Relaxed surfaces of PbAs2O6 (P-31m)

Miller indices refer to the conventional cell with roughly a = 4.9 Å, c = 5.5 Å. A slab's termination, or an adsorbate's site, needn't be the most stable one. Unless it was free, the lattice is the bulk crystal's, which may come from another functional.

A (10-11) slab (12 As, 36 O and 6 Pb atoms), relaxed in r2SCAN+rVV10 with the first 18 atoms held:
54
Lattice="4.88 0 0 2.44 6.9284 0 0 0 33.2498" pbc="T T F"
O 1.503 2.137 13.93
O 5.446 4.768 13.908
As 4.88 3.088 14.392
O 3.943 1.539 14.707
Pb 2.44 6.123 14.95
O 3.377 3.778 15.194
As 2.44 2.229 15.509
O 1.874 0.549 15.993
O 5.817 3.181 15.97
O 3.006 2.191 17.257
O 6.383 6.487 17.279
As 2.44 0.511 17.741
O 3.943 5.89 18.056
Pb 4.88 3.545 18.299
O 0.937 1.2 18.543
As 2.44 6.58 18.858
O 3.377 0.603 19.319
O 1.874 4.9 19.342
O 3.942 0.677 7.346
O 2.742 3.079 7.292
O 1.535 0.059 7.938
As 2.504 1.588 8.013
Pb 4.827 4.323 8.189
As 4.899 0.553 8.847
O 0.904 2.167 8.819
O 6.791 5.737 9.224
O 3.407 1.473 9.53
O 4.001 4.67 10.491
O 0.637 0.351 10.564
As 2.479 5.615 10.975
O 1.547 4.071 11.312
Pb 2.402 1.708 11.696
O 5.858 6.304 11.802
As 4.924 4.767 12.119
O 4.352 3.1 12.626
O 3.408 5.68 12.562
O 2.968 6.568 20.624
O 3.912 3.988 20.688
As 2.396 4.901 21.131
O 1.462 3.364 21.448
Pb 2.478 1.032 21.554
O 5.773 5.597 21.938
As 4.841 4.053 22.274
O 4.243 2.389 22.686
O 3.319 4.999 22.759
O 1.473 1.267 23.72
O 5.409 3.931 24.026
O 3.976 0.572 24.431
As 4.861 2.187 24.403
Pb 2.493 5.345 25.061
As 2.376 1.152 25.237
O 3.345 2.68 25.312
O 0.938 2.062 25.904
O 4.578 6.589 25.958
